Relaxed structures from a DFT study of Ti at the Σ13 (320)[001] symmetric tilt grain boundary in fcc Cu

They can include metastable forms and reference structures, such as a clean host or a free molecule. Learned potentials proposed many of the starting structures, and made any amorphous part.

A periodic cell (Cu149Ti), relaxed in r2SCAN with the first 24 atoms held:
150
Lattice="5.3635 6.4461 0 -5.3635 6.4461 0 0 0 25.2424" pbc="T T T"
Cu -1.787 2.502 0
Cu 1.788 2.502 0
Cu -3.575 6.273 0
Cu 0 6.273 0
Cu 3.576 6.273 0
Cu 0 8.948 0
Cu -1.787 4.928 1.133
Cu 1.788 4.928 1.133
Cu 0 11.374 1.133
Cu 0 1.008 1.271
Cu -1.787 7.453 1.271
Cu 1.788 7.454 1.271
Cu 0 3.432 1.736
Cu -1.787 9.878 1.736
Cu 1.788 9.878 1.736
Cu 0 3.432 23.506
Cu -1.787 9.878 23.506
Cu 1.788 9.878 23.506
Cu 0 1.008 23.971
Cu -1.787 7.453 23.971
Cu 1.788 7.454 23.971
Cu -1.787 4.928 24.109
Cu 1.788 4.928 24.109
Cu 0 11.374 24.109
Cu -3.576 5.951 2.445
Cu 0 5.953 2.448
Cu 3.576 5.952 2.448
Cu -3.576 8.449 2.712
Cu 0 8.45 2.711
Cu 3.576 8.45 2.712
Cu -1.786 4.426 3.434
Cu 1.788 4.425 3.434
Cu 0 10.871 3.434
Cu 0.001 0.507 3.81
Cu -1.787 6.954 3.809
Cu 1.788 6.954 3.811
Cu 0.002 2.956 4.278
Cu -1.79 9.403 4.278
Cu 1.788 9.402 4.278
Cu -3.575 5.441 4.872
Cu 0.005 5.436 4.876
Cu 3.573 5.436 4.876
Cu -3.575 7.932 5.256
Cu -0.002 7.933 5.251
Cu 3.577 7.933 5.252
Cu -1.786 3.944 5.844
Cu 0 10.39 5.844
Cu 1.788 3.943 5.853
Cu -1.782 6.428 6.298
Cu 1.789 6.434 6.302
Cu -0.005 12.874 6.299
Cu 0.002 2.47 6.753
Cu -1.788 8.917 6.753
Cu 1.788 8.918 6.752
Cu -3.575 4.929 7.337
Cu 0.007 4.931 7.347
Cu 3.572 4.931 7.348
Cu -3.575 7.415 7.72
Cu 0.001 7.425 7.727
Cu 3.575 7.425 7.728
Cu -1.778 3.464 8.307
Cu 1.79 3.456 8.332
Cu -0.008 9.91 8.308
Cu -1.788 5.91 8.79
Cu 1.789 5.908 8.799
Cu 0.002 12.356 8.791
Cu 0.012 1.982 9.168
Cu -1.798 8.428 9.168
Cu 1.789 8.442 9.164
Cu -3.575 4.418 9.875
Cu 0.011 4.417 9.888
Cu 3.568 4.417 9.889
Cu -3.574 6.912 10.167
Cu 0.005 6.914 10.155
Cu 3.573 6.913 10.156
Cu -1.777 2.982 10.815
Cu -0.008 9.427 10.818
Cu 1.788 2.978 10.893
Cu -1.772 5.425 11.335
Cu 1.789 5.393 11.349
Cu -0.014 11.871 11.337
Cu -0.014 1.498 11.486
Cu -1.772 7.944 11.486
Cu 1.789 7.92 11.476
Cu -0.041 3.907 12.621
Cu -3.574 6.632 12.622
Cu 0.011 6.591 12.622
Cu 3.567 6.592 12.622
Cu -1.747 10.354 12.622
Ti 1.791 10.364 12.622
Cu -0.013 1.498 13.758
Cu -1.772 7.944 13.758
Cu 1.788 7.922 13.768
Cu -1.772 5.425 13.908
Cu 1.788 5.394 13.896
Cu -0.014 11.871 13.909
Cu -1.777 2.982 14.428
Cu 1.79 2.978 14.352
Cu -0.009 9.428 14.427
Cu -3.574 6.911 15.077
Cu 0.005 6.913 15.088
Cu 3.572 6.914 15.088
Cu -3.575 4.419 15.369
Cu 0.01 4.417 15.355
Cu 3.568 4.418 15.355
Cu 0.012 1.982 16.075
Cu -1.798 8.428 16.076
Cu 1.789 8.442 16.08
Cu 1.789 5.908 16.445
Cu -1.788 5.91 16.453
Cu 0.002 12.357 16.453
Cu -1.778 3.464 16.936
Cu 1.788 3.456 16.912
Cu -0.008 9.91 16.936
Cu -3.575 7.416 17.523
Cu 0.002 7.425 17.516
Cu 3.576 7.425 17.516
Cu -3.575 4.93 17.905
Cu 0.006 4.931 17.895
Cu 3.571 4.931 17.895
Cu 0.002 2.47 18.49
Cu -1.788 8.917 18.49
Cu 1.789 8.919 18.491
Cu -1.782 6.427 18.945
Cu 1.789 6.434 18.941
Cu -0.004 12.874 18.945
Cu -1.786 3.944 19.398
Cu 1.788 3.942 19.39
Cu -0.001 10.39 19.399
Cu -3.575 7.932 19.988
Cu -0.001 7.933 19.992
Cu 3.579 7.933 19.992
Cu -3.576 5.441 20.371
Cu 0.004 5.436 20.366
Cu 3.572 5.436 20.367
Cu 0.002 2.956 20.965
Cu -1.789 9.403 20.965
Cu 1.789 9.402 20.965
Cu 0.001 0.507 21.433
Cu -1.788 6.954 21.433
Cu 1.788 6.955 21.432
Cu -1.787 4.426 21.808
Cu 1.788 4.425 21.808
Cu 0 10.872 21.808
Cu -3.575 8.449 22.53
Cu 3.576 8.45 22.53
Cu 0 8.45 22.532
Cu -3.575 5.952 22.797
Cu 0 5.953 22.794
Cu 3.575 5.953 22.794

A periodic cell (Cu149Ti), relaxed in r2SCAN with the first 24 atoms held:
150
Lattice="5.3635 6.4461 0 -5.3635 6.4461 0 0 0 25.2424" pbc="T T T"
Cu -1.787 2.502 0
Cu 1.788 2.502 0
Cu -3.575 6.273 0
Cu 0 6.273 0
Cu 3.576 6.273 0
Cu 0 8.948 0
Cu -1.787 4.928 1.133
Cu 1.788 4.928 1.133
Cu 0 11.374 1.133
Cu 0 1.008 1.271
Cu -1.787 7.453 1.271
Cu 1.788 7.454 1.271
Cu 0 3.432 1.736
Cu -1.787 9.878 1.736
Cu 1.788 9.878 1.736
Cu 0 3.432 23.506
Cu -1.787 9.878 23.506
Cu 1.788 9.878 23.506
Cu 0 1.008 23.971
Cu -1.787 7.453 23.971
Cu 1.788 7.454 23.971
Cu -1.787 4.928 24.109
Cu 1.788 4.928 24.109
Cu 0 11.374 24.109
Cu -3.575 5.946 2.45
Cu 0.001 5.947 2.451
Cu 3.576 5.947 2.451
Cu -3.575 8.445 2.714
Cu 0 8.444 2.717
Cu 3.575 8.445 2.714
Cu -1.785 4.415 3.437
Cu 1.786 4.415 3.436
Cu 0 10.866 3.436
Cu 0 0.499 3.814
Cu -1.788 6.944 3.813
Cu 1.788 6.944 3.814
Cu 0 2.945 4.281
Cu -1.784 9.393 4.283
Cu 1.784 9.392 4.283
Cu -3.57 5.422 4.88
Cu 0.001 5.425 4.884
Cu 3.571 5.422 4.88
Cu -3.572 7.921 5.254
Cu 0 7.918 5.262
Cu 3.573 7.921 5.254
Cu -1.785 3.928 5.855
Cu 1.786 3.928 5.855
Cu 0 10.375 5.858
Cu -1.784 6.413 6.309
Cu 1.785 6.413 6.31
Cu 0 12.854 6.289
Cu 0.001 2.456 6.756
Cu -1.789 8.902 6.762
Cu 1.789 8.902 6.761
Cu -3.572 4.906 7.354
Cu 0.001 4.909 7.365
Cu 3.573 4.906 7.355
Cu -3.584 7.401 7.717
Cu 0 7.409 7.735
Cu 3.583 7.402 7.717
Cu -1.793 3.442 8.334
Cu 1.794 3.442 8.335
Cu 0 9.871 8.365
Cu -1.79 5.896 8.802
Cu 1.79 5.895 8.803
Cu 0.001 12.309 8.768
Cu 0 1.963 9.166
Cu -1.793 8.409 9.185
Cu 1.794 8.409 9.184
Cu -3.584 4.395 9.906
Cu -0.001 4.369 9.896
Cu 3.585 4.394 9.908
Cu -3.628 6.872 10.142
Cu 3.629 6.871 10.141
Cu -0.001 6.862 10.163
Cu -1.803 2.969 10.879
Cu 1.802 2.969 10.878
Ti 0.001 9.338 11.137
Cu -1.78 5.368 11.356
Cu 1.779 5.367 11.356
Cu 0 11.87 11.354
Cu -0.001 1.519 11.495
Cu -1.892 7.808 11.463
Cu 1.891 7.804 11.461
Cu 0 3.94 12.639
Cu -3.604 6.564 12.641
Cu 3.604 6.563 12.64
Cu 0 6.658 12.605
Cu -1.875 10.418 12.672
Cu 1.873 10.42 12.672
Cu -1.805 8.02 13.716
Cu 1.805 8.021 13.714
Cu 0 1.506 13.761
Cu -1.753 5.482 13.913
Cu 1.754 5.482 13.914
Cu -0.001 11.871 13.917
Cu 0 9.482 14.31
Cu -1.757 3.038 14.386
Cu 1.758 3.038 14.387
Cu -3.564 6.956 15.074
Cu 0 6.988 15.061
Cu 3.564 6.956 15.074
Cu -3.561 4.456 15.345
Cu 3.56 4.456 15.346
Cu 0 4.474 15.366
Cu -1.791 8.48 16.048
Cu 1.792 8.481 16.047
Cu 0 2.03 16.065
Cu -1.779 5.957 16.443
Cu 1.78 5.957 16.444
Cu 0 12.397 16.433
Cu -1.785 3.498 16.917
Cu 1.785 3.497 16.917
Cu 0 9.943 16.889
Cu -3.572 7.46 17.508
Cu 0.001 7.465 17.502
Cu 3.572 7.46 17.506
Cu -3.576 4.963 17.878
Cu 0 4.966 17.895
Cu 3.575 4.964 17.879
Cu 0 2.5 18.486
Cu -1.785 8.949 18.477
Cu 1.786 8.949 18.476
Cu 0 0.013 18.928
Cu -1.788 6.46 18.937
Cu 1.788 6.461 18.936
Cu -1.789 3.968 19.387
Cu 1.789 3.969 19.387
Cu 0 10.418 19.377
Cu -3.574 7.956 19.984
Cu 0.001 7.956 19.981
Cu 3.575 7.955 19.983
Cu -3.578 5.458 20.357
Cu 0 5.458 20.364
Cu 3.577 5.458 20.358
Cu 0 2.974 20.962
Cu -1.785 9.42 20.957
Cu 1.786 9.419 20.956
Cu 0 0.522 21.425
Cu -1.788 6.968 21.429
Cu 1.787 6.968 21.429
Cu -1.791 4.438 21.803
Cu 1.79 4.439 21.803
Cu 0 10.883 21.802
Cu -3.575 8.458 22.526
Cu 0 8.457 22.526
Cu 3.575 8.458 22.525
Cu -3.577 5.957 22.792
Cu 0 5.957 22.794
Cu 3.576 5.958 22.792

A periodic cell (Cu149Ti), relaxed in r2SCAN with the first 24 atoms held:
150
Lattice="5.3635 6.4461 0 -5.3635 6.4461 0 0 0 25.2424" pbc="T T T"
Cu -1.787 2.502 0
Cu 1.788 2.502 0
Cu -3.575 6.273 0
Cu 0 6.273 0
Cu 3.576 6.273 0
Cu 0 8.948 0
Cu -1.787 4.928 1.133
Cu 1.788 4.928 1.133
Cu 0 11.374 1.133
Cu 0 1.008 1.271
Cu -1.787 7.453 1.271
Cu 1.788 7.454 1.271
Cu 0 3.432 1.736
Cu -1.787 9.878 1.736
Cu 1.788 9.878 1.736
Cu 0 3.432 23.506
Cu -1.787 9.878 23.506
Cu 1.788 9.878 23.506
Cu 0 1.008 23.971
Cu -1.787 7.453 23.971
Cu 1.788 7.454 23.971
Cu -1.787 4.928 24.109
Cu 1.788 4.928 24.109
Cu 0 11.374 24.109
Cu 0.003 5.946 2.448
Cu 3.573 5.946 2.448
Cu -3.576 5.952 2.444
Cu -3.576 8.447 2.715
Cu -0.001 8.446 2.712
Cu 3.577 8.445 2.712
Cu -1.789 4.418 3.436
Cu 1.788 4.419 3.436
Cu 0.002 10.865 3.436
Cu -0.005 0.497 3.808
Cu -1.784 6.944 3.807
Cu 1.788 6.949 3.812
Cu -0.001 2.949 4.28
Cu -1.787 9.395 4.28
Cu 1.787 9.394 4.283
Cu -3.575 5.427 4.87
Cu 0.004 5.431 4.876
Cu 3.573 5.43 4.876
Cu -3.575 7.914 5.242
Cu 0 7.923 5.255
Cu 3.575 7.923 5.255
Cu -1.781 3.935 5.852
Cu 1.789 3.931 5.851
Cu -0.007 10.381 5.851
Cu -1.79 6.417 6.298
Cu 1.788 6.42 6.306
Cu 0.002 12.863 6.3
Cu 1.787 8.915 6.75
Cu 0.014 2.451 6.75
Cu -1.803 8.896 6.751
Cu 0.003 4.916 7.347
Cu 3.574 4.917 7.348
Cu -3.577 4.908 7.354
Cu -3.576 7.401 7.728
Cu -0.005 7.415 7.72
Cu 3.578 7.415 7.721
Cu -1.767 3.431 8.329
Cu 1.788 3.441 8.326
Cu -0.022 9.877 8.329
Cu -1.768 5.909 8.792
Cu 1.787 5.886 8.796
Cu -0.021 12.356 8.795
Cu 1.786 8.384 9.142
Cu 0.007 1.989 9.189
Cu -1.794 8.436 9.191
Cu 0.008 4.428 9.891
Cu 3.566 4.43 9.89
Ti -3.577 4.366 9.979
Cu -3.575 6.917 10.144
Cu 0 6.936 10.177
Cu 3.572 6.938 10.176
Cu 1.787 3.032 10.883
Cu -1.681 2.978 10.993
Cu -0.11 9.424 10.992
Cu -1.709 5.417 11.391
Cu 1.787 5.473 11.353
Cu -0.082 11.862 11.393
Cu 0.073 1.446 11.498
Cu -1.862 7.893 11.5
Cu 1.785 8.041 11.471
Cu -3.576 6.506 12.63
Cu 0.027 6.681 12.636
Cu 3.548 6.683 12.635
Cu 0.063 3.942 12.653
Cu -1.854 10.387 12.654
Cu 1.787 10.38 12.676
Cu 0.023 1.509 13.759
Cu -1.81 7.956 13.76
Cu 1.788 8.007 13.759
Cu -1.747 5.436 13.916
Cu 1.788 5.462 13.904
Cu -0.042 11.883 13.916
Cu -1.758 3.017 14.375
Cu 1.788 3.02 14.385
Cu -0.029 9.464 14.376
Cu -3.576 6.923 15.078
Cu 0.005 6.95 15.08
Cu 3.572 6.95 15.079
Cu -3.576 4.436 15.343
Cu 0.017 4.448 15.366
Cu 3.558 4.447 15.367
Cu 0.006 2.013 16.066
Cu -1.794 8.459 16.067
Cu 1.789 8.466 16.067
Cu -1.782 5.932 16.445
Cu -0.005 12.379 16.445
Cu 1.788 5.942 16.456
Cu -1.784 3.482 16.911
Cu 1.787 3.481 16.927
Cu -0.004 9.928 16.911
Cu -3.576 7.443 17.511
Cu -0.002 7.448 17.515
Cu 3.579 7.448 17.515
Cu -3.576 4.949 17.884
Cu 3.574 4.95 17.896
Cu 0.001 4.95 17.895
Cu 0.001 2.49 18.488
Cu -1.789 8.936 18.488
Cu 1.789 8.937 18.484
Cu 0.002 0.002 18.938
Cu -1.789 6.449 18.938
Cu 1.788 6.45 18.943
Cu -1.789 3.96 19.387
Cu 1.787 3.96 19.394
Cu 0.001 10.406 19.387
Cu -3.575 7.947 19.988
Cu 0 7.947 19.989
Cu 3.576 7.947 19.989
Cu -3.575 5.449 20.362
Cu -0.002 5.452 20.364
Cu 3.577 5.452 20.364
Cu 0 2.967 20.963
Cu -1.786 9.413 20.963
Cu 1.788 9.412 20.961
Cu 0.001 0.517 21.431
Cu -1.79 6.963 21.431
Cu 1.788 6.963 21.434
Cu -1.788 4.433 21.804
Cu 1.788 4.434 21.806
Cu 0.001 10.879 21.805
Cu -3.575 8.456 22.529
Cu 0.001 8.454 22.529
Cu 3.576 8.454 22.529
Cu -3.575 5.954 22.793
Cu -0.001 5.955 22.794
Cu 3.576 5.956 22.794

A periodic cell (Cu149Ti), relaxed in r2SCAN with the first 24 atoms held:
150
Lattice="5.3635 6.4461 0 -5.3635 6.4461 0 0 0 25.2424" pbc="T T T"
Cu -1.787 2.502 0
Cu 1.788 2.502 0
Cu -3.575 6.273 0
Cu 0 6.273 0
Cu 3.576 6.273 0
Cu 0 8.948 0
Cu -1.787 4.928 1.133
Cu 1.788 4.928 1.133
Cu 0 11.374 1.133
Cu 0 1.008 1.271
Cu -1.787 7.453 1.271
Cu 1.788 7.454 1.271
Cu 0 3.432 1.736
Cu -1.787 9.878 1.736
Cu 1.788 9.878 1.736
Cu 0 3.432 23.506
Cu -1.787 9.878 23.506
Cu 1.788 9.878 23.506
Cu 0 1.008 23.971
Cu -1.787 7.453 23.971
Cu 1.788 7.454 23.971
Cu -1.787 4.928 24.109
Cu 1.788 4.928 24.109
Cu 0 11.374 24.109
Cu -3.574 5.949 2.448
Cu 0.001 5.948 2.447
Cu 3.574 5.949 2.448
Cu -3.574 8.447 2.711
Cu 0.001 8.448 2.713
Cu 3.575 8.447 2.712
Cu -1.786 4.421 3.435
Cu 1.786 4.421 3.435
Cu 0.001 10.867 3.435
Cu 0 0.506 3.8
Cu -1.783 6.947 3.808
Cu 1.784 6.947 3.809
Cu 0 2.95 4.279
Cu -1.789 9.397 4.276
Cu 1.789 9.396 4.276
Cu -3.573 5.429 4.874
Cu 0.001 5.429 4.88
Cu 3.576 5.43 4.874
Cu -3.571 7.921 5.247
Cu 3.57 7.921 5.249
Cu 0 7.928 5.254
Cu -1.786 3.933 5.851
Cu 1.787 3.933 5.851
Cu 0 10.381 5.85
Cu -1.783 6.422 6.299
Cu 1.784 6.422 6.3
Cu 0 12.87 6.282
Cu 0 2.45 6.743
Cu -1.786 8.906 6.754
Cu 1.786 8.906 6.754
Cu -3.566 4.921 7.338
Cu 3.566 4.92 7.337
Cu 0.002 4.913 7.357
Cu -3.574 7.412 7.723
Cu 0 7.405 7.73
Cu 3.573 7.412 7.724
Cu -1.771 3.436 8.317
Cu 1.772 3.435 8.317
Cu 0.001 9.904 8.316
Cu -1.786 5.895 8.794
Cu 1.788 5.894 8.796
Cu -0.001 12.346 8.767
Cu 0 1.97 9.172
Cu -1.777 8.424 9.166
Cu 1.778 8.424 9.166
Cu -3.556 4.395 9.854
Cu 0 4.39 9.915
Cu 3.556 4.393 9.856
Cu -3.568 6.924 10.162
Cu 0 6.875 10.164
Cu 3.568 6.924 10.164
Cu 0 9.394 10.85
Cu -1.81 2.993 10.882
Cu 1.81 2.993 10.883
Cu -1.813 5.412 11.355
Cu 1.814 5.412 11.355
Ti 0 11.866 11.368
Cu -0.001 1.563 11.495
Cu -1.775 7.936 11.49
Cu 1.775 7.935 11.49
Cu 0 3.946 12.634
Cu 0.001 6.591 12.622
Cu 1.807 10.357 12.65
Cu -3.546 6.661 12.654
Cu 3.547 6.659 12.656
Cu -1.805 10.358 12.65
Cu 0.001 1.509 13.766
Cu -1.758 7.972 13.77
Cu 1.759 7.973 13.771
Cu -1.788 5.432 13.906
Cu 1.788 5.432 13.908
Cu 0 11.903 13.948
Cu -1.783 2.998 14.386
Cu 1.786 2.998 14.384
Cu 0.001 9.488 14.372
Cu -3.564 6.943 15.097
Cu 0.001 6.922 15.082
Cu 3.565 6.943 15.098
Cu 0 4.429 15.346
Cu -3.567 4.445 15.361
Cu 3.569 4.445 15.36
Cu 0 2.004 16.078
Cu -1.777 8.458 16.073
Cu 1.779 8.457 16.073
Cu -1.782 5.926 16.454
Cu 1.783 5.926 16.455
Cu 0.001 12.386 16.474
Cu -1.789 3.475 16.915
Cu 1.789 3.475 16.914
Cu 0 9.93 16.914
Cu -3.569 7.441 17.524
Cu 0.001 7.443 17.519
Cu 3.569 7.441 17.524
Cu -3.574 4.944 17.895
Cu 0 4.941 17.892
Cu 3.574 4.944 17.894
Cu 0 2.487 18.489
Cu -1.787 8.934 18.492
Cu 1.788 8.934 18.492
Cu -1.784 6.443 18.944
Cu 1.784 6.443 18.944
Cu 0 0.002 18.951
Cu -1.787 3.955 19.392
Cu 1.787 3.955 19.391
Cu 0.001 10.402 19.392
Cu -3.574 7.945 19.993
Cu 0.001 7.944 19.991
Cu 3.576 7.945 19.993
Cu -3.574 5.448 20.364
Cu 0 5.446 20.366
Cu 3.575 5.448 20.364
Cu 0 2.964 20.966
Cu -1.787 9.411 20.967
Cu 1.787 9.41 20.967
Cu 0 0.515 21.438
Cu -1.788 6.961 21.433
Cu 1.787 6.961 21.432
Cu -1.789 4.431 21.806
Cu 1.789 4.431 21.806
Cu 0 10.879 21.805
Cu -3.576 8.453 22.532
Cu 0 8.454 22.531
Cu 3.575 8.453 22.531
Cu -3.575 5.954 22.795
Cu 0 5.955 22.794
Cu 3.574 5.954 22.794

A periodic cell (Cu149Ti), relaxed in r2SCAN with the first 24 atoms held:
150
Lattice="5.3635 6.4461 0 -5.3635 6.4461 0 0 0 25.2424" pbc="T T T"
Cu -1.787 2.502 0
Cu 1.788 2.502 0
Cu -3.575 6.273 0
Cu 0 6.273 0
Cu 3.576 6.273 0
Cu 0 8.948 0
Cu -1.787 4.928 1.133
Cu 1.788 4.928 1.133
Cu 0 11.374 1.133
Cu 0 1.008 1.271
Cu -1.787 7.453 1.271
Cu 1.788 7.454 1.271
Cu 0 3.432 1.736
Cu -1.787 9.878 1.736
Cu 1.788 9.878 1.736
Cu 0 3.432 23.506
Cu -1.787 9.878 23.506
Cu 1.788 9.878 23.506
Cu 0 1.008 23.971
Cu -1.787 7.453 23.971
Cu 1.788 7.454 23.971
Cu -1.787 4.928 24.109
Cu 1.788 4.928 24.109
Cu 0 11.374 24.109
Cu -3.578 5.952 2.448
Cu 0 5.95 2.449
Cu 3.577 5.952 2.448
Cu -3.578 8.449 2.709
Cu 3.578 8.448 2.71
Cu 0 8.452 2.701
Cu -1.791 4.426 3.436
Cu 1.791 4.425 3.435
Cu 0 10.868 3.436
Cu -0.001 0.507 3.811
Cu -1.789 6.951 3.808
Cu 1.79 6.951 3.808
Cu 0 2.96 4.276
Cu -1.793 9.397 4.277
Cu 1.792 9.397 4.277
Cu -3.579 5.434 4.877
Cu 0 5.437 4.88
Cu 3.58 5.434 4.877
Cu 0 7.934 5.23
Cu -3.58 7.933 5.25
Cu 3.58 7.934 5.25
Cu 0 10.371 5.844
Cu -1.787 3.944 5.852
Cu 1.787 3.945 5.851
Cu -1.801 6.433 6.293
Cu 1.8 6.433 6.293
Cu 0 12.871 6.303
Cu 0 2.472 6.752
Cu -1.794 8.916 6.756
Cu 1.793 8.915 6.756
Cu -3.602 4.912 7.342
Cu 3.602 4.913 7.341
Cu 0 4.956 7.351
Cu -3.586 7.422 7.727
Cu -0.001 7.434 7.694
Cu 3.585 7.423 7.726
Cu -1.768 3.474 8.312
Cu 1.768 3.474 8.312
Cu 0 9.883 8.355
Cu -1.828 5.902 8.778
Cu 1.828 5.904 8.776
Cu -0.001 12.346 8.806
Cu 0 1.975 9.171
Cu -1.829 8.459 9.181
Cu 1.828 8.46 9.18
Cu -3.579 4.43 9.909
Cu 0 4.407 9.888
Cu 3.579 4.429 9.909
Cu -3.575 6.926 10.181
Ti -0.001 6.941 10.191
Cu 3.574 6.928 10.18
Cu -1.773 3.021 10.863
Cu 1.772 3.022 10.862
Cu -0.001 9.482 10.93
Cu -1.799 5.425 11.377
Cu 1.8 5.426 11.375
Cu 0 11.903 11.361
Cu 0 1.527 11.495
Cu -1.833 8.005 11.539
Cu 1.831 8.007 11.539
Cu -0.001 3.937 12.626
Cu -3.579 6.604 12.643
Cu 3.579 6.606 12.642
Cu 0.001 6.616 12.68
Cu -1.774 10.379 12.653
Cu 1.772 10.379 12.653
Cu 0.001 1.505 13.76
Cu -1.782 7.926 13.798
Cu 1.782 7.927 13.797
Cu -1.792 5.413 13.915
Cu 1.792 5.413 13.914
Cu -0.001 11.866 13.909
Cu -1.79 2.989 14.357
Cu 1.792 2.989 14.359
Cu 0 9.432 14.385
Cu -3.585 6.918 15.093
Cu 0.001 6.911 15.131
Cu 3.585 6.918 15.092
Cu -3.578 4.416 15.35
Cu 0 4.414 15.346
Cu 3.578 4.416 15.351
Cu 0 1.996 16.072
Cu -1.791 8.44 16.089
Cu 1.792 8.439 16.089
Cu -1.796 5.909 16.453
Cu 1.797 5.909 16.453
Cu 0 12.358 16.455
Cu -1.787 3.463 16.914
Cu 1.786 3.463 16.916
Cu 0 9.91 16.919
Cu -3.58 7.426 17.523
Cu 0 7.431 17.538
Cu 3.58 7.427 17.523
Cu -3.577 4.93 17.895
Cu 0 4.933 17.891
Cu 3.577 4.929 17.895
Cu 0 2.476 18.49
Cu -1.789 8.922 18.497
Cu 1.79 8.921 18.497
Cu -1.79 6.434 18.943
Cu 1.791 6.434 18.942
Cu 0 12.877 18.945
Cu -1.787 3.947 19.392
Cu 1.786 3.947 19.392
Cu 0 10.39 19.395
Cu -3.577 7.937 19.993
Cu 0.001 7.936 20.001
Cu 3.578 7.936 19.993
Cu -3.575 5.439 20.366
Cu 0 5.441 20.364
Cu 3.576 5.439 20.366
Cu 0.001 2.96 20.965
Cu -1.789 9.404 20.968
Cu 1.79 9.404 20.968
Cu 0 0.509 21.434
Cu -1.789 6.955 21.434
Cu 1.79 6.955 21.433
Cu -1.787 4.428 21.807
Cu 1.787 4.428 21.808
Cu 0.001 10.872 21.807
Cu -3.576 8.45 22.532
Cu 0.001 8.45 22.534
Cu 3.577 8.45 22.532
Cu -3.576 5.951 22.795
Cu 0 5.953 22.794
Cu 3.576 5.952 22.795

A periodic cell (Cu149Ti), relaxed in r2SCAN with the first 24 atoms held:
150
Lattice="5.3635 6.4461 0 -5.3635 6.4461 0 0 0 25.2424" pbc="T T T"
Cu -1.787 2.502 0
Cu 1.788 2.502 0
Cu -3.575 6.273 0
Cu 0 6.273 0
Cu 3.576 6.273 0
Cu 0 8.948 0
Cu -1.787 4.928 1.133
Cu 1.788 4.928 1.133
Cu 0 11.374 1.133
Cu 0 1.008 1.271
Cu -1.787 7.453 1.271
Cu 1.788 7.454 1.271
Cu 0 3.432 1.736
Cu -1.787 9.878 1.736
Cu 1.788 9.878 1.736
Cu 0 3.432 23.506
Cu -1.787 9.878 23.506
Cu 1.788 9.878 23.506
Cu 0 1.008 23.971
Cu -1.787 7.453 23.971
Cu 1.788 7.454 23.971
Cu -1.787 4.928 24.109
Cu 1.788 4.928 24.109
Cu 0 11.374 24.109
Cu -3.576 5.949 2.449
Cu -0.001 5.953 2.449
Cu 3.577 5.952 2.449
Cu -3.576 8.449 2.712
Cu -0.001 8.447 2.712
Cu 3.577 8.447 2.712
Cu -1.777 4.42 3.432
Cu 1.788 4.429 3.437
Cu -0.011 10.866 3.433
Cu 0.003 0.503 3.811
Cu -1.79 6.949 3.811
Cu 1.787 6.952 3.814
Cu 0.009 2.954 4.278
Cu -1.797 9.4 4.278
Cu 1.788 9.405 4.254
Cu -3.575 5.418 4.866
Cu 0.005 5.438 4.882
Cu 3.571 5.439 4.882
Cu -0.013 7.935 5.246
Cu 3.587 7.935 5.246
Cu -3.575 7.924 5.258
Cu -1.777 3.944 5.846
Cu -0.011 10.392 5.847
Cu 1.789 3.941 5.857
Cu -1.808 6.416 6.293
Cu 1.788 6.451 6.307
Cu 0.019 12.863 6.293
Cu 1.787 8.924 6.713
Cu 0.01 2.47 6.758
Cu -1.798 8.916 6.759
Cu 0.024 4.943 7.348
Cu 3.551 4.943 7.348
Cu -3.575 4.911 7.363
Cu -3.577 7.412 7.738
Cu -0.028 7.413 7.716
Cu 3.603 7.414 7.715
Cu 1.788 3.431 8.346
Cu -1.747 3.494 8.31
Cu -0.041 9.941 8.31
Cu -1.787 5.92 8.807
Cu 1.787 5.875 8.815
Cu -0.001 12.365 8.807
Cu -0.019 1.991 9.188
Cu -1.769 8.438 9.189
Ti 1.786 8.453 9.198
Cu -0.005 4.402 9.921
Cu 3.579 4.404 9.921
Cu -3.576 4.475 9.913
Cu -0.012 6.886 10.199
Cu 3.586 6.887 10.197
Cu -3.576 6.962 10.18
Cu -1.805 3.004 10.917
Cu 1.788 2.997 10.916
Cu 0.014 9.451 10.917
Cu -1.802 5.417 11.374
Cu 1.787 5.411 11.369
Cu 0.012 11.864 11.374
Cu -0.017 1.507 11.501
Cu -1.773 7.952 11.502
Cu 1.785 7.914 11.564
Cu 0.009 3.93 12.648
Cu -3.576 6.623 12.627
Cu 3.581 6.588 12.649
Cu -1.797 10.376 12.649
Cu -0.006 6.587 12.65
Cu 1.786 10.359 12.655
Cu 0.001 1.503 13.769
Cu -1.789 7.949 13.77
Cu 1.788 7.928 13.824
Cu -1.801 5.419 13.907
Cu 1.788 5.421 13.92
Cu 0.012 11.866 13.908
Cu -1.785 2.993 14.378
Cu 1.788 2.995 14.377
Cu -0.003 9.44 14.377
Cu -3.576 6.918 15.085
Cu -0.013 6.919 15.097
Cu 3.589 6.918 15.096
Cu -3.576 4.416 15.35
Cu -0.004 4.423 15.353
Cu 3.579 4.422 15.353
Cu 0.004 1.998 16.077
Cu -1.793 8.444 16.078
Cu 1.789 8.448 16.102
Cu -1.793 5.914 16.454
Cu 1.788 5.92 16.456
Cu 0.005 12.36 16.455
Cu -1.784 3.466 16.921
Cu 1.787 3.472 16.916
Cu -0.004 9.912 16.921
Cu -3.576 7.43 17.519
Cu -0.004 7.432 17.523
Cu 3.58 7.432 17.523
Cu -3.577 4.93 17.893
Cu -0.002 4.938 17.894
Cu 3.576 4.938 17.894
Cu 0.004 2.48 18.492
Cu -1.791 8.926 18.492
Cu 1.788 8.925 18.505
Cu -1.79 6.437 18.944
Cu 1.787 6.438 18.945
Cu 0.002 12.883 18.944
Cu -1.786 3.949 19.394
Cu 1.787 3.952 19.39
Cu -0.003 10.395 19.394
Cu -3.576 7.939 19.993
Cu -0.002 7.938 19.993
Cu 3.579 7.938 19.993
Cu -3.576 5.44 20.364
Cu 0 5.444 20.365
Cu 3.575 5.443 20.366
Cu 0.001 2.96 20.966
Cu -1.789 9.407 20.967
Cu 1.788 9.407 20.971
Cu 0.001 0.51 21.434
Cu -1.789 6.956 21.434
Cu 1.787 6.958 21.434
Cu -1.787 4.429 21.807
Cu 1.787 4.429 21.806
Cu -0.001 10.875 21.807
Cu -3.576 8.451 22.532
Cu -0.001 8.452 22.531
Cu 3.577 8.451 22.531
Cu -3.576 5.952 22.795
Cu 0 5.953 22.794
Cu 3.575 5.954 22.794
